Relaxed point defects in CdHg2MgTe4 (I-42m)

Each is one defect in a periodic cell, named by the atoms that it adds and removes. Nearby atoms may have rearranged, and its site needn't be the most stable one. Unless it was free, the lattice is the bulk crystal's, which may come from another functional.

One Te vacancy (Cd6Hg12Mg6Te23, charge +2), relaxed in r2SCAN+rVV10:
47
Lattice="3.2568 -9.7704 -6.4762 3.2568 9.7704 -6.4762 9.7704 -3.2568 6.4762" pbc="T T T"
Hg 6.531 -3.367 -9.697
Te 4.904 -1.599 -8.181
Te 8.114 -4.957 -8.049
Te 11.379 -1.635 -8.027
Te 4.901 4.887 -8.039
Mg 6.475 -6.557 -6.489
Cd 9.73 -3.327 -6.48
Cd 3.294 -3.229 -6.538
Mg 6.138 -0.384 -6.102
Te 8.168 -8.065 -4.886
Te 11.411 -4.911 -4.889
Te 4.969 -4.846 -4.902
Te 14.579 -1.683 -4.938
Te 4.903 1.672 -4.863
Te 4.836 8.05 -4.937
Te 8.188 -1.626 -4.848
Te 11.464 1.553 -4.848
Te 8.064 4.923 -4.847
Hg 6.887 -10.169 -3.677
Hg 2.856 -6.125 -3.693
Hg 3.211 0.022 -3.281
Hg 9.872 -6.547 -3.191
Hg 6.491 -3.172 -3.169
Hg 12.912 -3.224 -3.225
Hg 9.741 0.057 -3.183
Hg 6.55 3.223 -3.162
Hg 9.77 6.524 -3.211
Te 8.203 -4.84 -1.652
Te 11.435 -8.193 -1.585
Te 4.85 -1.572 -1.591
Te 11.347 -1.628 -1.584
Te 1.634 1.664 -1.634
Te 11.386 4.877 -1.604
Te 8.197 1.675 -1.537
Mg 9.776 -9.767 -0.057
Mg 3.288 -3.246 -0.057
Mg 9.783 -3.258 0.009
Cd 6.542 0.016 0
Cd 12.989 -0.022 -0.013
Mg 9.814 3.293 0.028
Cd 6.915 -6.12 0.411
Te 11.395 -4.896 1.569
Te 8.134 -1.673 1.582
Te 11.384 1.636 1.578
Hg 9.753 -0.016 3.169
Hg 9.793 -6.484 3.269
Cd 9.802 -3.234 6.408

One Te vacancy (Cd6Hg12Mg6Te23, charge -2), relaxed in r2SCAN+rVV10:
47
Lattice="3.2568 -9.7704 -6.4762 3.2568 9.7704 -6.4762 9.7704 -3.2568 6.4762" pbc="T T T"
Hg 6.625 -3.156 -9.95
Hg 6.563 1.895 -8.573
Te 11.295 -1.487 -8.267
Te 5.101 4.79 -8.158
Te 8.095 -4.897 -8.146
Te 4.833 -1.748 -8.145
Cd 9.812 -3.209 -6.64
Mg 6.347 -0.001 -6.614
Mg 13.023 -0.174 -6.53
Mg 6.388 6.571 -6.477
Mg 6.514 -6.459 -6.444
Cd 3.315 -3.444 -6.431
Cd 3.285 9.683 -6.428
Te 8.111 -1.514 -5.056
Te 11.391 -4.879 -4.97
Te 8.134 4.841 -5.022
Te 14.803 -1.523 -4.874
Te 4.831 1.608 -4.925
Te 11.495 1.588 -4.906
Te 7.956 -8.226 -4.848
Te 5.108 8.339 -4.757
Te 4.76 -5.15 -4.732
Hg 6.391 -3.249 -3.546
Hg 9.674 -6.553 -3.419
Hg 13.146 -3.238 -3.423
Hg 9.774 0.006 -3.282
Hg 6.501 3.246 -3.303
Hg 9.691 6.528 -3.262
Hg 3.219 -0.011 -3.209
Hg 13.164 3.166 -3.179
Hg 6.459 -8.437 -2.004
Te 8.229 -4.694 -1.757
Te 11.451 -1.641 -1.679
Te 11.406 4.861 -1.667
Te 11.285 -8.153 -1.62
Te 4.88 -1.681 -1.635
Te 8.137 1.634 -1.619
Te 1.623 1.666 -1.592
Cd 6.743 -6.41 -0.083
Cd 13.048 0.12 -0.099
Mg 9.772 3.28 -0.063
Mg 9.846 -3.22 -0.046
Cd 6.424 0.037 0.008
Te 11.412 -4.902 1.538
Te 8.152 -1.653 1.526
Te 11.346 1.653 1.56
Hg 9.709 0.002 3.25

One interstitial Te atom (Cd6Hg12Mg6Te25, charge -2), relaxed in r2SCAN+rVV10:
49
Lattice="3.2568 -9.7704 -6.4762 3.2568 9.7704 -6.4762 9.7704 -3.2568 6.4762" pbc="T T T"
Cd 6.552 -0.045 -12.861
Hg 7.02 -3.075 -9.536
Te 4.985 -1.617 -8.091
Te 4.986 5.024 -8.093
Te 8.257 -5.017 -7.953
Te 8.199 1.675 -8.001
Te 11.442 -1.593 -7.864
Mg 6.546 -0.001 -6.496
Mg 6.483 -6.424 -6.396
Cd 9.854 -3.392 -6.343
Te 4.512 1.333 -5.179
Te 8.188 -7.995 -4.861
Te 11.651 -5.037 -4.943
Te 4.823 -4.782 -4.904
Te 8.154 -1.636 -4.929
Te 14.711 -1.566 -4.871
Te 11.362 1.656 -4.908
Te 5.191 8.311 -4.861
Te 7.923 4.862 -4.715
Hg 5.979 3.198 -3.841
Hg 13.094 -3.264 -3.259
Hg 3.025 -0.217 -3.319
Hg 12.973 3.274 -3.256
Hg 3.326 -6.474 -3.188
Hg 9.894 -6.399 -3.227
Hg 6.566 -3.271 -3.231
Hg 9.636 0.099 -3.177
Hg 6.745 -9.645 -3.117
Hg 9.959 6.454 -2.788
Te 7.912 1.915 -1.995
Te 11.397 -1.62 -1.754
Te 4.844 -1.558 -1.742
Te 11.448 -8.134 -1.571
Te 8.257 -4.811 -1.602
Te 1.721 1.594 -1.499
Te 11.421 4.655 -1.319
Cd 12.956 0.149 -0.12
Cd 6.489 0.193 -0.12
Cd 12.927 -6.32 0.005
Mg 3.438 -3.19 0.016
Mg 9.833 -9.673 0.072
Cd 6.478 -6.286 0.085
Mg 9.504 -2.762 0.056
Mg 9.772 2.739 0.063
Te 9.213 0.061 0.766
Te 6.938 -2.559 1.116
Te 11.032 -4.733 1.431
Te 11.907 1.93 1.788
Hg 10.07 0.064 3.356

One interstitial Hg atom (Cd6Hg13Mg6Te24, charge +2), relaxed in r2SCAN+rVV10:
49
Lattice="3.2568 -9.7704 -6.4762 3.2568 9.7704 -6.4762 9.7704 -3.2568 6.4762" pbc="T T T"
Hg 6.731 -3.038 -9.48
Te 11.377 -1.528 -8.092
Te 8.139 1.604 -8.082
Te 4.907 4.928 -8.062
Te 8.16 -4.924 -8.013
Te 4.867 -1.594 -8.002
Mg 6.496 -6.529 -6.46
Cd 9.808 -3.198 -6.482
Mg 6.547 0.029 -6.48
Cd 3.319 3.249 -6.493
Te 8.14 -8.101 -4.891
Te 4.901 -4.914 -4.891
Te 11.362 -4.939 -4.911
Te 8.083 -1.647 -4.9
Te 14.669 -1.535 -4.865
Te 4.861 1.537 -4.883
Te 11.457 1.628 -4.887
Te 8.183 4.9 -4.942
Te 4.886 8.134 -4.936
Hg 13.243 -3.474 -3.507
Hg 6.294 3.462 -3.509
Hg 9.76 -0.004 -3.411
Hg 6.469 -9.725 -3.332
Hg 3.299 -6.464 -3.18
Hg 9.712 -6.493 -3.203
Hg 6.487 -3.29 -3.247
Hg 3.239 -0.068 -3.192
Hg 9.557 6.304 -2.957
Te 11.431 -1.708 -1.676
Te 8.118 1.707 -1.67
Te 11.348 -8.134 -1.595
Te 8.149 -4.836 -1.586
Te 4.883 -1.669 -1.594
Te 1.672 1.623 -1.585
Te 11.442 4.834 -1.565
Cd 12.994 -12.967 0.008
Mg 9.776 -9.767 -0.004
Cd 6.565 -6.562 -0.048
Cd 12.998 -6.554 0.027
Mg 3.269 -3.251 -0.004
Mg 9.769 -3.274 0.011
Cd 6.458 0.002 -0.009
Hg 9.772 -0.012 0.012
Mg 9.785 3.269 0.01
Te 11.394 -4.857 1.581
Te 8.087 -1.713 1.677
Te 11.457 1.706 1.681
Hg 9.82 -6.505 3.205
Hg 9.763 0 3.384

One interstitial Hg atom (Cd6Hg13Mg6Te24, charge +1, atomic moments summing to 0.6 μB), relaxed in r2SCAN+rVV10:
49
Lattice="3.2568 -9.7704 -6.4762 3.2568 9.7704 -6.4762 9.7704 -3.2568 6.4762" pbc="T T T"
Hg 6.675 -3.101 -9.522
Te 11.368 -1.549 -8.05
Te 8.141 1.613 -8.073
Te 4.901 4.925 -8.066
Te 8.163 -4.918 -8.013
Te 4.884 -1.582 -8.015
Mg 6.505 -6.522 -6.466
Cd 9.801 -3.234 -6.451
Mg 6.535 0.032 -6.472
Te 8.15 -8.101 -4.889
Te 11.413 -4.966 -4.925
Te 4.897 -4.91 -4.891
Te 8.086 -1.639 -4.892
Te 14.686 -1.563 -4.9
Te 4.839 1.573 -4.917
Te 11.447 1.627 -4.889
Te 8.153 4.907 -4.933
Te 4.909 8.139 -4.906
Hg 13.181 -3.401 -3.439
Hg 9.757 0.002 -3.356
Hg 6.349 3.389 -3.439
Hg 6.496 -9.729 -3.304
Hg 3.28 -6.483 -3.195
Hg 9.743 -6.476 -3.217
Hg 6.49 -3.285 -3.239
Hg 3.247 -0.045 -3.223
Hg 9.61 6.364 -3.017
Te 11.471 -1.749 -1.735
Te 8.06 1.743 -1.726
Te 11.358 -8.139 -1.593
Te 8.168 -4.829 -1.579
Te 4.877 -1.652 -1.595
Te 1.671 1.628 -1.592
Te 11.408 4.808 -1.547
Cd 13.019 -13.008 -0.012
Mg 9.779 -9.768 0
Cd 6.552 -6.53 -0.029
Cd 13.007 -6.529 0.013
Mg 3.265 -3.245 -0.004
Mg 9.769 -3.217 0.01
Cd 6.498 0.002 -0.008
Hg 9.762 -0.015 0.001
Cd 13.029 0.001 -0.04
Mg 9.79 3.184 0.009
Te 11.375 -4.849 1.573
Te 8.038 -1.754 1.728
Te 11.508 1.729 1.731
Hg 9.799 -6.494 3.215
Hg 9.764 -0.001 3.325

One interstitial Cd atom (Cd7Hg12Mg6Te24, charge +2), relaxed in r2SCAN+rVV10:
49
Lattice="3.2568 -9.7704 -6.4762 3.2568 9.7704 -6.4762 9.7704 -3.2568 6.4762" pbc="T T T"
Hg 6.729 -3.037 -9.484
Te 11.376 -1.526 -8.09
Te 8.133 1.599 -8.08
Te 4.91 4.921 -8.057
Te 8.16 -4.92 -8.011
Te 4.867 -1.596 -8.002
Mg 6.498 -6.53 -6.461
Cd 9.802 -3.191 -6.479
Mg 6.544 0.025 -6.474
Cd 3.324 3.247 -6.487
Te 8.137 -8.108 -4.893
Te 4.906 -4.915 -4.89
Te 11.357 -4.923 -4.899
Te 8.087 -1.638 -4.887
Te 14.673 -1.536 -4.867
Te 4.865 1.541 -4.877
Te 11.448 1.613 -4.878
Te 8.187 4.901 -4.944
Te 4.885 8.132 -4.939
Hg 13.247 -3.466 -3.501
Hg 6.294 3.474 -3.509
Hg 9.759 -0.008 -3.368
Hg 6.464 -9.729 -3.328
Hg 3.302 -6.465 -3.182
Hg 9.715 -6.508 -3.205
Hg 6.486 -3.284 -3.244
Hg 3.232 -0.055 -3.193
Hg 9.558 6.317 -2.967
Te 11.355 -8.145 -1.599
Te 8.141 -4.854 -1.592
Te 4.876 -1.664 -1.598
Te 11.421 -1.71 -1.643
Te 1.667 1.638 -1.594
Te 8.126 1.714 -1.646
Te 11.45 4.851 -1.578
Cd 13.003 -12.96 0.004
Mg 9.776 -9.768 -0.003
Cd 6.562 -6.575 -0.041
Cd 13.001 -6.565 0.023
Mg 3.272 -3.252 -0.005
Mg 9.773 -3.319 0.01
Cd 6.455 0.001 -0.014
Cd 9.772 -0.002 0.001
Mg 9.785 3.316 0.007
Te 11.401 -4.876 1.591
Te 8.106 -1.712 1.641
Te 11.441 1.707 1.651
Hg 9.815 -6.522 3.208
Hg 9.761 -0.002 3.345

Te in place of one Mg atom (Cd6Hg12Mg5Te25, charge +2), loosely relaxed in r2SCAN+rVV10:
48
Lattice="3.2568 -9.7704 -6.4762 3.2568 9.7704 -6.4762 9.7704 -3.2568 6.4762" pbc="T T T"
Hg 6.634 -3.343 -9.816
Te 4.857 -1.671 -8.208
Te 8.204 1.711 -8.231
Te 4.889 4.94 -8.06
Te 8.112 -4.925 -8.046
Te 11.447 -1.619 -8.046
Mg 6.522 -6.56 -6.47
Cd 9.811 -3.298 -6.527
Te 6.534 0.017 -6.455
Cd 3.251 -3.281 -6.433
Cd 9.798 3.275 -6.417
Te 8.138 -8.124 -4.872
Te 4.92 -4.93 -4.903
Te 11.409 -4.933 -4.886
Te 14.653 -1.625 -4.924
Te 11.439 1.599 -4.893
Te 8.129 4.917 -4.884
Te 4.9 8.142 -4.918
Te 8.215 -1.757 -4.712
Te 4.786 1.707 -4.736
Hg 6.617 -9.888 -3.31
Hg 3.119 -6.413 -3.319
Hg 12.934 -3.158 -3.349
Hg 9.777 -6.53 -3.231
Hg 3.129 -0.109 -3.159
Hg 9.853 0.076 -3.178
Hg 6.617 3.322 -3.165
Hg 12.996 3.277 -3.236
Hg 6.38 -3.349 -3.122
Te 11.407 -8.142 -1.6
Te 8.16 -4.895 -1.596
Te 11.373 -1.674 -1.572
Te 4.861 -1.622 -1.558
Te 8.167 1.631 -1.566
Te 1.632 1.676 -1.608
Te 11.369 4.866 -1.597
Cd 12.985 0.041 -0.064
Mg 9.802 -9.751 -0.015
Mg 3.264 -3.255 0.009
Mg 9.735 -3.269 0.006
Cd 6.526 0.001 0.032
Mg 9.791 3.255 0.004
Te 11.358 -4.887 1.566
Te 8.155 -1.656 1.594
Te 11.371 1.631 1.605
Hg 6.527 -3.256 3.236
Hg 9.732 -0.004 3.221
Cd 9.773 -3.259 6.417

Te in place of one Mg atom (Cd6Hg12Mg5Te25, charge +1, atomic moments summing to 0.6 μB), loosely relaxed in r2SCAN+rVV10:
48
Lattice="3.2568 -9.7704 -6.4762 3.2568 9.7704 -6.4762 9.7704 -3.2568 6.4762" pbc="T T T"
Hg 6.438 -3.237 -9.711
Te 8.262 1.769 -8.345
Te 8.071 -4.873 -8.051
Te 11.431 -1.621 -8.081
Te 4.892 4.936 -8.079
Te 4.962 -1.547 -8.03
Mg 6.529 -6.551 -6.478
Cd 9.835 -3.326 -6.538
Cd 3.286 -3.237 -6.53
Mg 6.523 6.497 -6.464
Te 6.945 0.407 -6.106
Te 8.15 -8.139 -4.905
Te 11.43 -4.953 -4.89
Te 4.887 -4.93 -4.936
Te 14.58 -1.669 -4.924
Te 11.397 1.578 -4.9
Te 8.12 4.867 -4.899
Te 4.854 8.076 -4.921
Te 8.255 -1.858 -4.696
Te 4.698 1.742 -4.703
Hg 6.585 -9.917 -3.379
Hg 3.072 -6.431 -3.385
Hg 12.97 3.254 -3.255
Hg 9.762 6.483 -3.26
Hg 9.774 -6.538 -3.245
Hg 13.028 -3.332 -3.234
Hg 3.101 -0.125 -3.168
Hg 9.831 -0.016 -3.19
Hg 6.507 3.337 -3.169
Hg 6.359 -3.396 -3.128
Te 11.384 -8.158 -1.592
Te 8.21 -4.863 -1.591
Te 11.42 -1.685 -1.581
Te 4.854 -1.636 -1.565
Te 8.162 1.641 -1.632
Te 1.619 1.672 -1.598
Te 11.367 4.862 -1.599
Cd 12.98 0.055 -0.066
Mg 9.769 -9.768 -0.014
Cd 6.558 -6.495 -0.013
Mg 9.782 -3.238 0.018
Cd 6.555 0.006 -0.014
Mg 9.773 3.23 -0.021
Te 11.353 -4.924 1.557
Te 8.146 -1.664 1.589
Te 11.357 1.638 1.596
Hg 9.723 0.002 3.216
Cd 9.768 -3.258 6.442

Mg in place of one Te atom (Cd6Hg12Mg7Te23, charge +2), loosely relaxed in r2SCAN+rVV10:
48
Lattice="3.2568 -9.7704 -6.4762 3.2568 9.7704 -6.4762 9.7704 -3.2568 6.4762" pbc="T T T"
Mg 6.433 0.009 -9.774
Hg 6.521 -3.413 -9.731
Hg 7.514 2.543 -9.292
Te 5.231 4.636 -8.264
Te 11.217 -1.419 -8.168
Te 8.171 -4.879 -8.07
Te 4.852 -1.582 -8.127
Cd 3.384 3.405 -6.59
Mg 6.512 -6.395 -6.463
Cd 9.775 -3.185 -6.517
Mg 6.151 -0.333 -6.042
Te 4.796 8.18 -4.978
Te 8.131 -8.008 -4.876
Te 11.37 -4.887 -4.933
Te 14.693 -1.512 -4.921
Te 8.207 -1.574 -4.81
Te 11.468 1.548 -4.818
Te 4.866 1.714 -4.848
Te 8.04 4.961 -4.847
Te 4.893 -4.997 -4.727
Hg 12.809 -3.053 -3.427
Hg 6.325 -9.473 -3.344
Hg 6.443 -3.175 -3.271
Hg 9.802 -6.469 -3.163
Hg 3.257 0.079 -3.172
Hg 6.571 3.207 -3.179
Hg 9.758 0.075 -3.082
Te 11.374 4.818 -1.794
Te 11.436 -8.17 -1.641
Te 8.169 -4.778 -1.612
Te 4.852 -1.596 -1.555
Te 1.658 1.727 -1.563
Te 11.415 -1.585 -1.521
Te 8.146 1.679 -1.473
Mg 9.723 -9.738 -0.119
Mg 3.227 -3.327 -0.136
Mg 9.799 -3.233 0.022
Mg 9.82 3.364 -0.03
Cd 6.484 -0.002 0.076
Cd 12.921 -6.699 0.204
Cd 6.904 -6.125 0.443
Te 11.399 1.667 1.494
Te 11.429 -4.823 1.627
Te 8.162 -1.635 1.61
Hg 9.851 -0.007 3.159
Hg 10.012 -6.66 3.273
Hg 6.414 -3.125 3.261
Cd 9.608 -3.206 6.234

Mg in place of one Te atom (Cd6Hg12Mg7Te23, charge +4), relaxed in r2SCAN+rVV10:
48
Lattice="3.2568 -9.7704 -6.4762 3.2568 9.7704 -6.4762 9.7704 -3.2568 6.4762" pbc="T T T"
Hg 6.509 -3.448 -9.705
Te 4.924 -1.661 -8.165
Te 8.093 -4.982 -8.038
Te 4.893 4.84 -7.974
Te 11.327 -1.647 -7.941
Mg 6.41 -6.622 -6.646
Mg 6.532 6.465 -6.467
Cd 9.668 -3.363 -6.448
Mg 12.973 -0.023 -6.444
Mg 6.124 -0.416 -6.086
Te 8.08 -8.14 -4.855
Te 4.909 -4.918 -4.877
Te 11.392 -4.889 -4.857
Te 14.525 -1.756 -4.919
Te 4.882 1.643 -4.876
Te 4.779 7.989 -4.938
Te 8.186 -1.632 -4.813
Te 8.021 4.899 -4.758
Te 11.428 1.498 -4.745
Hg 6.787 -10.32 -3.596
Hg 2.726 -6.225 -3.624
Mg 6.802 -6.22 -3.41
Hg 3.162 0.049 -3.359
Hg 10.056 -6.619 -3.189
Hg 6.483 3.161 -3.15
Hg 12.915 -3.261 -3.131
Hg 6.436 -2.991 -3.137
Hg 9.684 0.042 -3.077
Hg 12.983 3.202 -3.078
Hg 9.681 6.442 -3.055
Te 1.544 1.585 -1.674
Te 4.711 -1.563 -1.557
Te 11.429 -8.325 -1.539
Te 8.183 -4.864 -1.542
Te 11.288 -1.693 -1.541
Te 8.13 1.676 -1.476
Te 11.348 4.827 -1.521
Cd 12.881 -6.379 -0.186
Cd 6.618 -0.171 -0.095
Cd 12.948 -0.079 -0.016
Mg 9.77 3.254 0.097
Mg 9.816 -3.22 0.196
Cd 6.901 -6.142 0.607
Te 11.364 1.587 1.578
Te 11.332 -4.993 1.658
Te 8.025 -1.751 1.685
Hg 9.746 -0.062 3.099
Cd 9.771 -3.272 6.443

Mg in place of one Te atom (Cd6Hg12Mg7Te23, charge -2), relaxed in r2SCAN+rVV10:
48
Lattice="3.2568 -9.7704 -6.4762 3.2568 9.7704 -6.4762 9.7704 -3.2568 6.4762" pbc="T T T"
Hg 6.598 -3.273 -9.912
Mg 6.716 0.342 -9.529
Hg 7.399 2.947 -8.811
Te 4.844 -1.643 -8.185
Te 11.267 -1.404 -8.239
Te 8.149 -4.874 -8.126
Te 5.121 4.949 -8.06
Hg 8.863 0.502 -7.608
Cd 9.866 -3.172 -6.591
Cd 3.409 3.343 -6.568
Cd 3.249 -3.358 -6.455
Mg 12.968 -0.057 -6.539
Mg 6.601 -6.492 -6.437
Mg 6.497 -0.215 -6.428
Te 11.405 -4.954 -4.983
Te 4.999 1.604 -4.956
Te 11.428 1.699 -4.984
Te 8.225 4.906 -5
Te 4.839 -5.016 -4.872
Te 14.75 -1.552 -4.937
Te 7.917 -8.266 -4.77
Te 8.139 -1.741 -4.796
Te 4.969 8.385 -4.776
Hg 12.957 -3.173 -3.464
Hg 9.633 -6.568 -3.41
Hg 9.823 0.059 -3.356
Hg 3.306 -0.016 -3.287
Hg 6.599 3.342 -3.314
Hg 6.451 -3.42 -3.229
Hg 13.108 3.089 -3.233
Te 11.469 -1.571 -1.653
Te 11.381 4.88 -1.747
Te 11.332 -8.156 -1.645
Te 8.28 -4.843 -1.588
Te 4.906 -1.631 -1.582
Te 1.711 1.673 -1.631
Te 8.182 1.66 -1.635
Cd 6.37 -6.639 -0.402
Mg 9.846 3.283 -0.094
Mg 9.866 -3.191 -0.04
Cd 6.448 0.149 0.033
Mg 3.245 -3.144 0.093
Te 8.168 -1.61 1.507
Te 11.392 1.609 1.52
Te 11.412 -4.868 1.558
Hg 6.399 -3.13 3.217
Hg 9.743 -0.023 3.24
Cd 9.748 -3.304 6.329

Mg in place of one Te atom (Cd6Hg12Mg7Te23, charge +1, atomic moments summing to 0.6 μB), relaxed in r2SCAN+rVV10:
48
Lattice="3.2568 -9.7704 -6.4762 3.2568 9.7704 -6.4762 9.7704 -3.2568 6.4762" pbc="T T T"
Hg 6.59 -3.434 -9.863
Mg 6.761 0.101 -9.739
Hg 9.511 0.37 -9.4
Te 5.037 4.748 -8.302
Te 4.996 -1.499 -8.172
Hg 7.463 2.613 -8.212
Te 11.401 -1.471 -8.097
Te 8.13 -4.86 -8.029
Cd 9.826 -3.182 -6.529
Mg 6.493 -6.429 -6.388
Cd 3.33 -3.41 -6.315
Mg 6.323 -0.065 -6.212
Te 4.849 8.129 -5.029
Te 11.382 -4.883 -4.898
Te 8.186 -1.541 -4.892
Te 11.402 1.567 -4.936
Te 4.831 1.757 -4.873
Te 8 4.935 -4.916
Te 8.055 -8.14 -4.819
Te 14.87 -1.511 -4.795
Te 4.776 -5.128 -4.664
Hg 6.403 -3.24 -3.477
Hg 12.923 -3.062 -3.445
Hg 9.751 -6.541 -3.246
Hg 3.254 0.028 -3.22
Hg 6.51 3.257 -3.158
Hg 9.769 0.062 -3.147
Te 11.312 4.854 -1.79
Te 8.132 -4.799 -1.699
Te 11.446 -8.117 -1.608
Te 4.895 -1.637 -1.638
Te 11.411 -1.605 -1.584
Te 1.677 1.68 -1.571
Te 8.128 1.669 -1.526
Mg 3.192 -3.298 -0.198
Mg 9.781 -3.266 -0.064
Cd 13.054 0.186 -0.11
Mg 9.875 -9.767 -0.008
Cd 6.452 0 0.044
Mg 9.778 3.342 -0.036
Cd 6.714 -6.25 0.188
Te 11.447 -4.834 1.52
Te 8.172 -1.652 1.542
Te 11.301 1.643 1.541
Hg 6.4 -3.144 3.146
Hg 9.871 -6.542 3.173
Hg 9.76 -0.063 3.247
Cd 9.627 -3.253 6.253

Mg in place of one Te atom (Cd6Hg12Mg7Te23, charge -1, atomic moments summing to 0.4 μB), relaxed in r2SCAN+rVV10:
48
Lattice="3.2568 -9.7704 -6.4762 3.2568 9.7704 -6.4762 9.7704 -3.2568 6.4762" pbc="T T T"
Hg 6.621 -3.292 -9.932
Mg 6.796 0.361 -9.54
Hg 7.538 3.056 -8.861
Te 4.938 -1.551 -8.212
Te 11.345 -1.436 -8.216
Te 5.062 4.909 -8.177
Te 8.151 -4.859 -8.111
Hg 8.902 0.369 -7.572
Cd 9.903 -3.197 -6.587
Cd 3.385 3.34 -6.598
Cd 3.276 -3.285 -6.495
Mg 6.614 -6.499 -6.443
Mg 6.491 -0.245 -6.285
Te 11.411 -4.966 -4.955
Te 11.393 1.64 -5.006
Te 8.122 4.931 -4.999
Te 4.843 -4.979 -4.934
Te 14.8 -1.53 -4.869
Te 4.974 1.631 -4.95
Te 7.883 -8.286 -4.757
Te 8.18 -1.785 -4.764
Te 4.987 8.38 -4.78
Hg 12.931 -3.138 -3.475
Hg 9.632 -6.613 -3.43
Hg 3.292 0.01 -3.275
Hg 9.801 0.047 -3.297
Hg 6.567 3.326 -3.273
Hg 6.411 -3.425 -3.215
Te 11.369 -8.124 -1.655
Te 11.359 4.877 -1.742
Te 8.219 -4.907 -1.604
Te 4.885 -1.628 -1.595
Te 11.436 -1.604 -1.631
Te 1.699 1.672 -1.617
Te 8.163 1.66 -1.621
Cd 6.347 -6.594 -0.265
Mg 9.791 -9.82 -0.065
Mg 9.794 -3.225 -0.054
Mg 9.835 3.27 -0.077
Mg 3.164 -3.16 -0.005
Cd 6.417 0.146 0.042
Te 11.413 -4.839 1.529
Te 8.165 -1.591 1.503
Te 11.403 1.605 1.519
Hg 9.826 -6.599 3.177
Hg 6.445 -3.152 3.157
Hg 9.762 -0.02 3.243
Cd 9.737 -3.303 6.343

Hg in place of one Te atom (Cd6Hg13Mg6Te23, charge +2), loosely relaxed in r2SCAN+rVV10:
48
Lattice="3.2568 -9.7704 -6.4762 3.2568 9.7704 -6.4762 9.7704 -3.2568 6.4762" pbc="T T T"
Hg 6.538 -3.346 -9.712
Hg 8.613 2.112 -8.566
Te 4.912 -1.601 -8.171
Te 8.129 -4.931 -8.064
Te 11.393 -1.625 -8.035
Te 4.909 4.901 -8.048
Mg 6.495 -6.541 -6.514
Cd 9.735 -3.302 -6.476
Mg 6.19 -0.314 -6.162
Te 8.179 -8.054 -4.904
Te 11.423 -4.891 -4.894
Te 4.984 -4.839 -4.918
Te 14.61 -1.668 -4.908
Te 8.192 -1.59 -4.863
Te 11.443 1.564 -4.879
Te 4.904 1.678 -4.866
Te 8.072 4.907 -4.879
Te 4.85 8.096 -4.916
Hg 6.817 -10.053 -3.574
Hg 2.973 -6.2 -3.593
Hg 3.22 0.026 -3.274
Hg 9.867 -6.515 -3.203
Hg 6.518 -3.166 -3.19
Hg 12.93 -3.22 -3.219
Hg 9.757 0.069 -3.179
Hg 6.558 3.232 -3.174
Hg 9.765 6.511 -3.239
Te 11.426 -8.184 -1.6
Te 8.212 -4.822 -1.644
Te 4.856 -1.583 -1.6
Te 11.351 -1.629 -1.583
Te 1.634 1.669 -1.636
Te 11.389 4.874 -1.617
Te 8.191 1.681 -1.535
Cd 13.053 -6.49 -0.065
Mg 9.796 -9.766 -0.039
Mg 9.79 -3.251 0.03
Mg 3.284 -3.225 -0.039
Cd 6.542 0.002 -0.009
Cd 13.002 -0.014 -0.021
Mg 9.817 3.298 0.024
Cd 6.763 -6.269 0.229
Te 11.406 -4.892 1.57
Te 8.139 -1.662 1.587
Te 11.396 1.644 1.57
Hg 9.784 -6.492 3.233
Hg 9.763 -0.002 3.166
Cd 9.792 -3.234 6.405

Hg in place of one Te atom (Cd6Hg13Mg6Te23, charge -2), relaxed in r2SCAN+rVV10:
48
Lattice="3.2568 -9.7704 -6.4762 3.2568 9.7704 -6.4762 9.7704 -3.2568 6.4762" pbc="T T T"
Hg 6.581 -3.131 -9.966
Hg 5.998 2.019 -8.457
Hg 8.554 -0.341 -8.398
Te 8.124 -4.826 -8.164
Te 4.801 -1.753 -8.162
Te 11.422 -1.516 -8.246
Te 5.053 4.978 -8.218
Mg 6.435 -0.031 -6.673
Cd 9.851 -3.171 -6.602
Cd 3.387 3.414 -6.586
Mg 13.049 -0.116 -6.542
Mg 6.606 -6.433 -6.448
Cd 3.304 -3.407 -6.434
Te 11.389 -4.915 -4.975
Te 8.085 -1.59 -4.957
Te 11.444 1.597 -4.968
Te 8.154 4.919 -4.968
Te 14.798 -1.51 -4.921
Te 4.911 1.61 -4.936
Te 5.078 8.317 -4.868
Te 7.93 -8.238 -4.79
Te 4.825 -5.094 -4.775
Hg 13.153 -3.27 -3.488
Hg 9.682 -6.59 -3.402
Hg 6.454 -3.3 -3.391
Hg 9.761 -0.025 -3.293
Hg 6.514 3.28 -3.286
Hg 3.3 0.039 -3.203
Hg 5.666 -7.127 -2.354
Te 8.404 -4.645 -1.695
Te 11.558 -1.575 -1.725
Te 11.414 4.875 -1.655
Te 11.334 -8.146 -1.625
Te 4.931 -1.643 -1.606
Te 1.685 1.705 -1.594
Te 8.163 1.653 -1.632
Mg 9.79 3.28 -0.068
Cd 6.84 -6.226 0.021
Mg 3.211 -3.185 -0.029
Mg 9.974 -3.095 -0.037
Cd 0.034 -0.02 -0.024
Cd 6.443 0.112 0.034
Te 11.467 -4.83 1.537
Te 8.209 -1.595 1.51
Te 11.384 1.646 1.52
Hg 9.841 -6.504 3.187
Hg 6.544 -3.194 3.208
Hg 9.772 0.028 3.246
